Relaxed surfaces of Pd4Al (P213)

Miller indices refer to the conventional cell with roughly a = 6.7 Å. A slab's termination, or an adsorbate's site, needn't be the most stable one. Unless it was free, the lattice is the bulk crystal's, which may come from another functional.

A (301) slab (20 Al and 80 Pd atoms), relaxed in r2SCAN+rVV10:
100
Lattice="6.6239 0 0 0 20.9468 0 0 0 24.7443" pbc="T T F"
Pd 0.543 0.33 7.282
Pd 2.171 10.292 7.506
Pd 2.793 13.036 7.743
Pd 3.468 18.14 7.78
Al 2.189 7.802 8.039
Pd 2.565 5.054 8.225
Pd 4.606 6.789 8.158
Pd 6.408 9.124 8.228
Al 4.541 11.287 8.221
Pd 0.383 14.555 8.217
Pd 6.164 17.299 8.207
Pd 3.064 0.631 8.4
Pd 5.693 4.213 8.414
Pd 0.274 11.926 8.427
Al 1.136 19.166 8.356
Pd 1.263 2.621 8.535
Pd 4.162 15.478 8.514
Al 5.391 1.562 8.582
Pd 5.272 19.895 8.815
Pd 0.428 6.529 9.088
Pd 3.847 9.152 9.211
Pd 1.921 16.719 9.445
Pd 3.628 3.118 9.786
Pd 4.746 13.214 9.839
Al 2.226 14.161 9.835
Pd 0.724 0.258 10.034
Pd 2.564 11.422 10.006
Al 4.522 17.567 10.133
Pd 2.862 19.441 10.068
Al 1.222 4.485 10.283
Pd 3.017 6.747 10.315
Pd 1.317 8.927 10.439
Pd 6.282 15.625 10.447
Pd 5.746 10.626 10.501
Al 5.463 7.833 10.557
Pd 6.212 2.646 10.689
Pd 0.19 18.54 10.701
Pd 4.292 0.69 10.848
Pd 5.297 5.268 10.908
Pd 0.472 12.951 11.092
Pd 3.703 15.487 11.311
Pd 2.039 2.028 11.74
Pd 3.599 9.524 11.879
Pd 0.878 6.601 11.958
Pd 2.931 4.656 12.072
Pd 3.097 12.959 12.144
Pd 2.372 17.673 12.065
Al 1.246 10.823 12.22
Pd 4.626 19.341 12.205
Al 2.09 20.434 12.21
Al 4.558 2.792 12.524
Al 5.402 14.128 12.534
Pd 1.314 15.221 12.54
Pd 6.409 0.657 12.601
Pd 6.243 8.959 12.673
Pd 5.684 16.889 12.679
Pd 4.19 7.015 12.787
Pd 0.287 4.091 12.866
Pd 5.351 11.587 13.005
Pd 0.391 19.075 13.434
Pd 3.784 0.665 13.652
Pd 1.985 8.347 13.836
Pd 0.98 12.925 13.897
Pd 3.502 16.022 14.043
Pd 2.9 10.969 14.056
Pd 2.434 2.989 14.243
Al 2.151 5.782 14.188
Pd 4.629 4.689 14.305
Pd 2.97 18.938 14.298
Pd 6.329 6.868 14.429
Al 4.534 9.13 14.461
Al 1.21 16.995 14.611
Pd 5.876 2.193 14.738
Pd 4.036 13.357 14.71
Pd 6.174 15.121 14.676
Pd 1.434 0.401 14.906
Al 5.538 20.401 14.909
Pd 0.316 10.497 14.959
Pd 5.233 17.844 15.299
Pd 0.535 4.464 15.533
Pd 3.74 7.086 15.657
Pd 1.96 14.667 15.929
Pd 4.575 10.995 16.21
Al 2.079 12.053 16.162
Pd 0.85 19.084 16.23
Pd 3.586 1.69 16.317
Pd 2.381 9.402 16.331
Pd 6.376 12.984 16.344
Al 4.447 15.396 16.388
Al 1.229 2.328 16.523
Pd 3.096 4.492 16.517
Pd 5.877 8.562 16.519
Pd 2.852 17.263 16.537
Pd 3.695 20.007 16.527
Pd 1.294 6.826 16.586
Al 5.501 5.813 16.706
Pd 6.105 0.579 17.001
Pd 0.156 16.422 16.964
Pd 5.483 3.323 17.238
Pd 3.855 13.285 17.463

A (221) slab (20 Al and 80 Pd atoms), relaxed in r2SCAN+rVV10 with the first 32 atoms held:
100
Lattice="9.3677 0 0 4.6838 14.0515 0 0 0 25.2084" pbc="T T F"
Pd 8.562 1.377 10.654
Pd 9.767 12.539 10.911
Al 4.121 8.962 11.276
Pd 10.097 5.82 11.444
Pd 4.093 2.729 11.556
Pd 5.014 13.269 11.943
Pd 8.561 10.309 12.102
Pd 6.695 2.583 12.36
Pd 9.368 3.319 12.391
Al 7.588 5.059 12.38
Pd 5.82 7.292 12.395
Pd 11.71 13.861 12.382
Pd 10.98 8.966 12.482
Pd 12.515 11.259 12.512
Al 2.342 4.121 12.645
Pd 3.149 6.626 12.583
Al 4.684 0.593 12.688
Pd 1.942 1.367 12.704
Pd 5.89 10.708 12.667
Pd 7.616 12.877 12.66
Pd 8.562 7.622 12.862
Pd 5.083 4.733 13.119
Al 8.805 1.156 13.484
Pd 10.097 12.066 13.652
Pd 4.093 8.974 13.764
Pd 9.698 5.463 14.151
Pd 3.877 2.502 14.31
Pd 7.026 6.055 14.59
Pd 6.695 8.828 14.568
Pd 9.368 9.565 14.599
Al 7.588 11.304 14.588
Pd 5.82 13.537 14.603
Pd 8.749 4.253 7.143
Pd 4.91 0.903 7.698
Pd 4.679 4.864 7.829
Pd 2.276 1.456 7.883
Pd 1.959 4.218 8.035
Pd 10.632 8.769 8.048
Pd 12.977 11.764 7.957
Pd 7.626 0.428 8.082
Al 2.894 6.642 8.1
Pd 7.84 12.907 8.144
Pd 7.69 8.135 8.235
Pd 6.237 10.753 8.19
Pd 6.648 2.933 8.339
Pd 10.474 12.472 8.327
Al 9.34 2.186 8.399
Al 7.049 5.58 8.362
Pd 3.988 9.136 8.579
Pd 9.731 6.318 8.667
Al 4.047 2.786 9.055
Pd 5.382 13.639 9.118
Pd 8.774 10.524 9.167
Pd 5.088 6.965 9.573
Pd 8.589 4.097 9.909
Pd 11.357 10.443 10.106
Al 12.275 12.977 10.099
Pd 5.833 1.048 10.197
Pd 11.712 7.624 10.241
Pd 1.626 2.733 10.296
Pd 3.202 5.034 10.318
Pd 4.678 11.168 10.282
Pd 3.107 0.402 10.355
Al 9.36 8.482 10.412
Al 7.081 11.917 10.385
Pd 5.893 4.475 10.463
Pd 7.638 6.665 10.5
Pd 6.6 9.187 10.487
Pd 6.308 1.182 14.693
Pd 7.846 3.456 14.72
Pd 1.199 2.811 14.834
Pd 2.902 5.051 14.84
Pd 12.478 12.857 14.807
Al 4.67 6.837 14.899
Pd 11.319 7.599 14.87
Al 11.706 10.352 14.922
Pd 8.558 13.873 15.062
Pd 5.079 10.975 15.27
Al 8.731 7.445 15.884
Pd 5.38 4.337 15.95
Pd 8.794 1.106 16.079
Pd 9.701 11.666 16.394
Pd 3.859 8.768 16.503
Pd 2.076 1.035 16.813
Al 2.845 3.563 16.795
Pd 10.437 5.82 16.786
Pd 4.7 1.881 16.857
Al 7.043 2.642 16.928
Pd 6.223 7.38 16.879
Pd 7.791 9.675 16.87
Pd 7.032 12.284 16.878
Al 4.638 12.893 16.899
Pd 7.83 5.125 16.969
Pd 10.499 8.99 17.01
Pd 11.274 13.876 17.074
Pd 3.717 6.131 17.157
Pd 12.223 11.241 17.179
Pd 9.735 3.276 17.309
Al 8.863 13.695 17.58
Pd 5.37 10.475 17.885

A (310) slab (20 Al and 80 Pd atoms), relaxed in r2SCAN+rVV10:
100
Lattice="6.6239 0 0 0 20.9468 0 0 0 24.7948" pbc="T T F"
Al 1.128 20.672 7.514
Pd 4.553 2.952 7.817
Pd 0.464 5.869 7.831
Pd 6.156 13.118 7.89
Pd 0.489 2.059 8.007
Pd 6.505 10.448 7.95
Pd 6.101 15.814 8.009
Pd 5.297 20.877 8.047
Al 5.52 7.988 8.193
Pd 3.734 9.678 8.191
Pd 2.115 12.005 8.235
Pd 2.986 19.316 8.236
Pd 3.678 14.334 8.255
Pd 2.259 16.623 8.364
Pd 0.226 18.493 8.448
Al 2.126 3.878 8.462
Pd 4.237 5.665 8.611
Pd 1.376 8.289 8.815
Pd 2.916 1.098 8.899
Al 1.233 14.373 9.217
Al 4.6 11.741 9.253
Pd 4.597 17.494 9.64
Pd 6.338 4.111 9.676
Al 5.409 1.609 9.922
Pd 0.746 20.667 9.898
Pd 6.187 6.759 10.235
Pd 3.708 3.444 10.298
Pd 1.986 5.649 10.253
Pd 3.643 7.849 10.268
Pd 5.82 9.504 10.26
Pd 5.353 14.33 10.322
Pd 0.291 12.081 10.411
Pd 0.421 16.517 10.384
Al 2.084 18.401 10.353
Pd 2.367 10.309 10.489
Pd 4.266 20.187 10.526
Pd 2.918 13.063 10.582
Pd 1.285 2.259 10.814
Pd 2.991 15.74 10.923
Al 4.512 5.472 11.433
Al 1.239 8.184 11.424
Pd 6.332 18.784 11.719
Pd 4.634 11.369 11.859
Pd 0.858 14.276 12.012
Pd 6.153 0.549 12.122
Pd 3.599 1.487 12.108
Al 5.34 16.212 12.13
Pd 5.73 3.283 12.214
Pd 3.704 18.035 12.238
Pd 2.014 20.234 12.244
Pd 2.418 4.048 12.581
Pd 5.326 8.044 12.551
Pd 0.392 10.243 12.557
Pd 0.287 5.845 12.686
Pd 2.841 6.782 12.672
Al 2.028 12.066 12.665
Pd 4.17 14.002 12.782
Pd 1.322 16.909 12.936
Pd 3.02 9.495 13.076
Al 1.2 1.859 13.361
Al 4.551 20.095 13.371
Pd 6.303 12.538 13.872
Pd 4.597 5.072 13.981
Pd 6.23 15.215 14.213
Pd 0.954 8.091 14.269
Pd 5.679 17.969 14.306
Al 5.396 9.877 14.442
Pd 3.733 11.761 14.411
Pd 3.603 16.197 14.384
Pd 5.298 1.683 14.541
Pd 0.396 3.887 14.497
Pd 2.042 13.948 14.472
Pd 2.508 18.774 14.535
Pd 0.331 20.429 14.527
Pd 2.875 0.573 14.56
Al 2.097 5.722 14.873
Pd 4.058 7.612 14.897
Pd 3.026 3.221 15.118
Pd 1.285 10.784 15.155
Al 1.288 16.537 15.542
Al 4.545 13.905 15.578
Pd 6.228 6.233 15.896
Pd 4.688 19.989 15.98
Pd 0.925 1.667 16.184
Al 5.438 3.454 16.333
Pd 3.538 9.785 16.347
Pd 5.571 11.656 16.431
Pd 0.366 13.944 16.54
Pd 6.298 8.962 16.559
Pd 5.427 16.273 16.56
Pd 0.422 18.6 16.603
Al 2.208 20.29 16.601
Pd 1.985 7.402 16.747
Pd 3.801 5.273 16.788
Pd 2.789 12.464 16.785
Pd 3.193 17.83 16.844
Pd 2.844 15.161 16.905
Pd 3.776 1.462 16.964
Pd 1.241 4.379 16.978
Al 4.44 7.606 17.281

A (201) slab (16 Al and 64 Pd atoms), relaxed in r2SCAN+rVV10:
80
Lattice="6.6239 0 0 0 14.8116 0 0 0 26.2457" pbc="T T F"
Pd 3.503 2.957 7.312
Pd 3.78 8.523 7.48
Pd 6.199 2.087 7.678
Pd 4.096 0.222 7.753
Al 1.203 3.95 7.98
Pd 2.992 5.975 7.992
Pd 5.362 4.607 8.493
Al 5.446 7.142 8.537
Pd 1.303 8.208 8.59
Pd 2.511 10.748 8.596
Pd 5.747 9.895 8.765
Pd 4.581 12.491 8.848
Pd 1.924 1.351 8.892
Al 2.17 13.532 8.886
Pd 6.366 14.626 9.258
Al 4.632 2.04 9.568
Pd 2.934 3.868 9.74
Pd 0.871 5.794 9.701
Pd 0.423 12.036 9.811
Pd 3.588 8.769 10.132
Pd 0.263 3.119 10.262
Pd 3.765 14.669 10.401
Pd 4.146 6.103 10.545
Al 1.264 9.831 10.631
Pd 6.206 7.991 10.74
Pd 3.006 12.044 10.998
Pd 5.305 10.538 11.445
Al 5.408 13.1 11.411
Pd 1.296 14.164 11.478
Pd 2.453 1.89 11.617
Pd 5.809 1.04 11.747
Pd 4.624 3.545 11.83
Pd 1.97 7.286 11.819
Al 2.028 4.673 11.861
Pd 6.322 5.713 12.229
Al 4.553 8.005 12.581
Pd 2.88 9.826 12.576
Pd 0.853 11.695 12.689
Pd 0.433 3.135 12.971
Pd 3.577 14.624 13.068
Pd 0.265 9.075 13.178
Pd 3.745 5.752 13.275
Pd 4.165 12.004 13.557
Al 1.241 0.882 13.665
Pd 6.192 13.872 13.67
Pd 3.01 3.174 14.016
Pd 5.282 1.601 14.427
Al 5.34 4.214 14.385
Pd 1.312 5.342 14.416
Pd 2.497 7.847 14.498
Pd 5.765 6.996 14.629
Pd 4.608 9.535 14.768
Al 2.097 10.599 14.835
Pd 1.993 13.16 14.8
Pd 6.318 11.655 15.248
Pd 2.894 0.896 15.505
Al 4.576 13.868 15.615
Pd 0.834 2.784 15.701
Pd 0.453 9.03 15.845
Pd 3.575 5.768 15.984
Pd 0.276 0.118 16.114
Pd 3.735 11.662 16.435
Pd 4.183 3.093 16.545
Pd 6.246 5.019 16.506
Al 1.32 6.847 16.678
Pd 3.054 9.072 16.988
Pd 5.236 7.536 17.353
Al 5.482 10.167 17.359
Pd 1.269 11.208 17.398
Pd 2.435 13.804 17.481
Pd 5.823 12.95 17.65
Pd 4.615 0.679 17.656
Al 2.134 1.745 17.709
Pd 2.051 4.28 17.753
Pd 6.304 2.912 18.253
Al 4.515 4.937 18.266
Pd 0.784 8.665 18.493
Pd 2.887 6.8 18.568
Pd 0.468 0.363 18.765
Pd 0.191 5.93 18.933

A (210) slab (16 Al and 64 Pd atoms), relaxed in r2SCAN+rVV10:
80
Lattice="6.6239 0 0 0 14.8116 0 0 0 26.3779" pbc="T T F"
Pd 4.613 9.701 7.354
Al 4.615 3.981 7.807
Pd 0.505 8.656 7.769
Pd 4.097 12.379 7.846
Al 2.131 10.54 8.018
Pd 5.278 6.565 8.14
Pd 2.776 5.434 8.361
Pd 5.612 1.864 8.579
Pd 0.272 4.404 8.642
Pd 3.013 8.112 8.719
Pd 6.406 11.185 8.811
Pd 6.186 13.961 8.775
Pd 3.546 0.09 8.94
Pd 2.569 2.678 8.865
Pd 1.929 12.716 9.392
Al 5.443 8.709 9.593
Pd 0.888 6.788 9.794
Pd 3.778 10.58 9.826
Al 1.234 0.534 9.968
Pd 4.64 3.847 10.231
Pd 1.315 9.475 10.364
Al 4.637 12.852 10.371
Pd 4.124 6.54 10.64
Pd 0.474 2.753 10.749
Al 2.118 4.67 10.673
Pd 5.313 0.644 11.038
Pd 5.824 10.717 11.548
Pd 0.271 13.274 11.496
Pd 2.887 14.241 11.514
Pd 2.999 2.139 11.584
Pd 6.369 5.241 11.813
Pd 6.176 7.965 11.857
Pd 3.579 8.968 11.937
Pd 2.418 11.516 11.928
Pd 1.984 6.768 12.355
Al 5.387 2.75 12.613
Pd 3.696 4.61 12.641
Pd 0.841 0.84 12.775
Al 1.229 9.448 13.009
Pd 4.619 12.741 13.046
Pd 1.307 3.552 13.332
Al 4.541 6.845 13.369
Pd 4.153 0.641 13.603
Pd 0.384 11.683 13.737
Al 2.075 13.543 13.765
Pd 5.295 9.525 14.023
Pd 0.267 7.325 14.441
Pd 5.73 4.776 14.45
Pd 2.864 8.328 14.521
Pd 3.057 11.052 14.564
Pd 2.512 5.576 14.83
Pd 6.311 14.154 14.794
Pd 6.199 2.052 14.864
Pd 3.583 3.019 14.881
Pd 2.001 0.837 15.339
Pd 3.786 13.539 15.629
Pd 0.812 9.753 15.738
Al 5.43 11.623 15.704
Al 1.325 3.441 16.006
Pd 4.627 6.818 16.014
Pd 1.328 12.446 16.147
Al 4.546 0.947 16.409
Pd 0.466 5.713 16.552
Pd 4.2 9.504 16.584
Al 2.131 7.584 16.785
Pd 5.241 3.577 16.986
Pd 0.234 1.391 17.438
Pd 5.881 13.615 17.513
Pd 2.874 2.332 17.603
Pd 3.094 5.108 17.567
Pd 6.325 8.18 17.659
Pd 3.584 11.888 17.736
Pd 2.3 14.429 17.799
Pd 6.088 10.859 18.017
Pd 1.966 9.727 18.237
Al 5.443 5.753 18.36
Pd 0.785 3.914 18.532
Pd 3.817 7.637 18.609
Al 1.303 12.311 18.571
Pd 1.301 6.592 19.024

A (301) slab (20 Al and 80 Pd atoms), relaxed in r2SCAN+rVV10 with the first 34 atoms held:
100
Lattice="6.6239 0 0 0 20.9468 0 0 0 24.3826" pbc="T T F"
Pd 6.337 13.224 10.337
Al 4.57 15.459 10.307
Pd 6.206 0.528 10.546
Pd 1.319 6.79 10.48
Pd 5.772 8.492 10.452
Al 5.366 5.74 10.559
Pd 0.287 16.579 10.745
Pd 4.164 19.605 10.665
Pd 5.305 3.139 10.959
Pd 0.418 10.737 11.338
Pd 3.73 13.351 11.329
Pd 1.993 0.003 11.709
Pd 3.599 7.509 11.923
Pd 0.852 4.484 12.002
Pd 2.894 2.614 12.122
Al 2.054 18.349 12.109
Pd 2.46 15.597 12.215
Pd 4.631 17.299 12.187
Pd 3.025 10.865 12.331
Al 4.57 0.796 12.402
Al 1.258 8.63 12.361
Pd 6.337 19.508 12.431
Pd 5.772 14.776 12.547
Pd 6.206 6.812 12.641
Pd 1.319 13.074 12.575
Al 5.366 12.024 12.653
Pd 0.287 1.917 12.84
Pd 4.164 4.942 12.76
Pd 5.305 9.423 13.053
Pd 0.418 17.022 13.433
Pd 3.73 19.635 13.424
Pd 1.993 6.287 13.804
Pd 3.599 13.793 14.018
Pd 0.852 10.768 14.097
Pd 3.794 0.722 7.219
Pd 0.481 19.102 7.162
Pd 2.022 8.261 7.674
Pd 3.493 15.971 7.838
Pd 2.903 10.884 7.854
Al 2.126 5.702 8.04
Pd 0.914 12.756 7.992
Pd 2.388 2.99 8.066
Pd 4.545 4.653 8.145
Pd 3.044 19.202 8.138
Pd 6.33 7.021 8.247
Al 4.592 9.165 8.309
Al 1.169 17.04 8.335
Pd 1.347 0.456 8.415
Pd 5.825 2.159 8.353
Pd 6.148 15.155 8.372
Al 5.395 20.354 8.475
Pd 0.243 10.168 8.558
Pd 4.069 13.319 8.586
Pd 5.313 17.773 8.847
Pd 0.361 4.467 9.15
Pd 3.768 7.046 9.238
Pd 1.938 14.684 9.632
Pd 3.6 1.254 9.825
Pd 0.849 19.153 9.911
Al 2.129 11.997 9.977
Pd 2.485 9.324 10.129
Pd 4.653 11.033 10.073
Pd 2.91 17.3 10.073
Al 1.238 2.368 10.244
Pd 2.972 4.564 10.273
Pd 2.483 0.927 14.247
Al 2.1 3.722 14.217
Pd 2.895 8.884 14.18
Pd 4.635 2.643 14.292
Pd 3.006 17.098 14.42
Pd 6.302 4.851 14.475
Al 4.566 7.073 14.543
Al 1.289 14.929 14.544
Pd 5.8 0.096 14.632
Pd 6.248 13.046 14.713
Pd 1.356 19.331 14.699
Al 5.442 18.372 14.781
Pd 4.144 11.217 14.941
Pd 0.283 8.282 15.018
Pd 5.26 15.689 15.15
Pd 0.486 2.363 15.489
Pd 3.706 4.985 15.642
Pd 2.038 12.557 15.986
Al 2.081 9.946 16.244
Pd 0.785 17.041 16.184
Pd 3.568 20.262 16.206
Pd 4.552 8.935 16.339
Al 1.284 0.255 16.434
Pd 2.397 7.281 16.385
Al 4.478 13.333 16.37
Pd 2.864 15.199 16.448
Pd 3.042 2.371 16.493
Pd 6.424 10.919 16.527
Pd 1.264 4.717 16.612
Al 5.465 3.702 16.701
Pd 5.786 6.427 16.662
Pd 4.163 17.658 16.741
Pd 0.188 14.387 16.94
Pd 6.214 19.473 16.901
Pd 5.386 1.168 17.105

A (310) slab (20 Al and 80 Pd atoms), relaxed in r2SCAN+rVV10:
100
Lattice="6.6239 0 0 0 20.9468 0 0 0 26.8894" pbc="T T F"
Al 1.162 20.664 7.567
Pd 4.593 2.98 7.913
Pd 0.483 2.016 8.052
Pd 5.347 20.798 8.227
Pd 3.025 19.313 8.295
Pd 0.293 18.514 8.499
Pd 2.365 16.56 8.572
Al 2.171 3.735 8.692
Pd 4.092 5.552 8.815
Pd 2.965 1.134 8.886
Pd 6.415 4.22 9.571
Al 1.181 14.414 9.555
Pd 4.601 17.61 9.768
Al 5.454 1.642 9.973
Pd 6.192 6.89 9.969
Pd 0.91 20.668 9.983
Pd 6.095 9.57 10.135
Pd 3.631 7.94 10.281
Pd 2.981 13.005 10.342
Pd 5.316 14.428 10.25
Pd 0.37 16.571 10.338
Pd 1.93 5.652 10.383
Al 2.08 18.415 10.432
Pd 3.799 3.438 10.487
Pd 2.284 10.309 10.497
Pd 0.282 12.198 10.547
Pd 4.124 20.288 10.656
Pd 1.329 2.285 10.802
Pd 2.988 15.732 11.054
Al 4.647 5.61 11.378
Al 1.215 8.154 11.377
Pd 6.295 18.848 11.68
Pd 4.607 11.244 11.753
Pd 6.163 0.582 12.12
Pd 0.854 14.339 12.058
Al 5.329 16.205 12.119
Pd 5.893 3.337 12.19
Pd 3.56 1.524 12.307
Pd 3.682 18.07 12.305
Pd 5.333 8.128 12.399
Pd 1.973 20.212 12.443
Pd 0.408 10.281 12.545
Al 2.098 12.108 12.494
Pd 0.261 5.904 12.637
Pd 2.341 4.041 12.678
Pd 2.883 6.792 12.663
Pd 4.199 13.88 12.693
Pd 2.994 9.472 13.039
Pd 1.264 16.993 12.954
Al 4.54 20.152 13.43
Al 1.228 1.842 13.46
Pd 4.576 5.001 13.936
Pd 6.306 12.522 13.851
Pd 0.887 8.114 14.196
Pd 6.195 15.202 14.226
Pd 5.653 17.953 14.211
Pd 3.72 11.714 14.345
Pd 3.573 16.09 14.252
Pd 5.285 1.783 14.446
Al 5.41 9.886 14.395
Pd 2.021 13.866 14.491
Pd 0.37 3.924 14.584
Pd 0.248 20.47 14.582
Pd 2.581 18.657 14.699
Pd 2.851 0.466 14.769
Al 2.017 5.789 14.77
Pd 4.166 7.655 14.832
Pd 1.295 10.75 15.137
Pd 2.983 3.146 15.21
Al 4.527 13.84 15.512
Al 1.335 16.384 15.512
Pd 6.3 6.263 15.835
Pd 4.641 19.709 16.088
Pd 0.812 1.706 16.233
Pd 3.594 9.796 16.342
Pd 5.596 11.685 16.392
Pd 0.487 18.556 16.402
Al 5.392 3.579 16.458
Pd 6.293 8.989 16.548
Pd 5.242 16.342 16.507
Pd 3.682 5.423 16.552
Pd 2.004 7.566 16.639
Pd 0.319 14.054 16.608
Pd 2.783 12.424 16.755
Pd 4.222 1.326 16.907
Pd 2.88 15.104 16.921
Al 2.142 20.352 16.916
Pd 1.289 4.384 17.121
Al 4.492 7.58 17.334
Pd 3.103 17.774 17.318
Pd 6.277 20.86 18.004
Pd 0.78 16.442 18.075
Al 5.483 18.259 18.197
Pd 5.676 5.434 18.318
Pd 3.605 3.48 18.39
Pd 6.337 2.681 18.594
Pd 2.035 1.196 18.662
Pd 3.795 19.978 18.838
Pd 1.281 19.014 18.976
Al 4.474 1.33 19.322

A (111) slab (12 Al and 48 Pd atoms), relaxed in r2SCAN+rVV10 with the first 20 atoms held:
60
Lattice="9.3677 0 0 4.6838 8.1126 0 0 0 25.2137" pbc="T T F"
Pd 1.612 0.001 10.964
Pd 8.561 1.396 10.964
Pd 3.878 6.716 10.964
Pd 5.89 1.626 11.617
Pd 3.147 2.198 11.617
Pd 5.014 4.288 11.617
Pd 7.616 3.715 12.2
Pd 11.71 4.738 12.2
Pd 8.777 7.772 12.2
Al 9.368 5.408 12.708
Pd 10.097 2.664 12.934
Pd 6.626 6.148 12.934
Pd 11.379 7.413 12.934
Pd 0 0 13.164
Al 2.342 0.703 13.627
Al 7.588 1.677 13.627
Al 4.121 5.733 13.627
Pd 5.083 1.162 14.249
Pd 3.149 3.129 14.249
Pd 5.82 3.821 14.249
Pd 4.136 1.219 7.401
Pd 6.243 2.973 7.401
Pd 3.672 3.921 7.401
Pd 10.521 4.399 7.903
Pd 7.917 4.915 7.903
Pd 9.665 6.912 7.903
Pd 8.79 2.301 8.23
Pd 12.347 6.462 8.23
Pd 6.966 7.462 8.23
Al 0 0 8.984
Pd 6.645 0.725 9.039
Pd 1.989 1.995 9.039
Pd 5.417 5.392 9.039
Pd 4.684 2.704 9.503
Al 4.026 0.271 9.765
Al 7.12 3.351 9.765
Al 2.906 4.491 9.765
Pd 9.77 3.829 10.43
Pd 7.798 5.85 10.43
Pd 10.535 6.547 10.43
Pd 8.545 4.014 14.791
Pd 10.986 5.393 14.791
Pd 8.572 6.818 14.791
Pd 9.721 1.593 15.386
Pd 5.887 7.01 15.386
Pd 12.495 7.622 15.386
Pd 2.924 1.043 16.093
Pd 7.003 2.011 16.093
Pd 4.125 5.059 16.093
Al 4.684 2.704 16.34
Pd 11.35 3.522 16.809
Pd 6.743 4.634 16.809
Pd 10.01 8.069 16.809
Pd 9.368 5.408 17.041
Al 8.876 3.023 17.317
Al 11.679 6.176 17.317
Al 7.547 7.027 17.317
Pd 7.845 0.296 17.963
Pd 1.018 1.17 17.963
Pd 5.188 6.646 17.963
